Relaxed structures from a DFT study of gaseous SrF; name: strontium monofluoride

They can include metastable forms and fragments. An ion may have rearranged or come apart. Learned potentials proposed many of the starting structures.

The neutral form of SrF (1 F and 1 Sr atoms, doublet), relaxed in ωB97X-D3(BJ):
2
pbc="F F F"
Sr 0.896 -0.2 -0.51
F -0.896 0.2 0.51

The cation of SrF (1 F and 1 Sr atoms, charge +1, singlet), relaxed in ωB97X-D3(BJ):
2
pbc="F F F"
Sr 0.85 -0.172 -0.513
F -0.85 0.172 0.513

The anion of SrF (1 F and 1 Sr atoms, charge -1, singlet), relaxed in ωB97X-D3(BJ):
2
pbc="F F F"
Sr 0.93 -0.172 -0.532
F -0.93 0.172 0.532
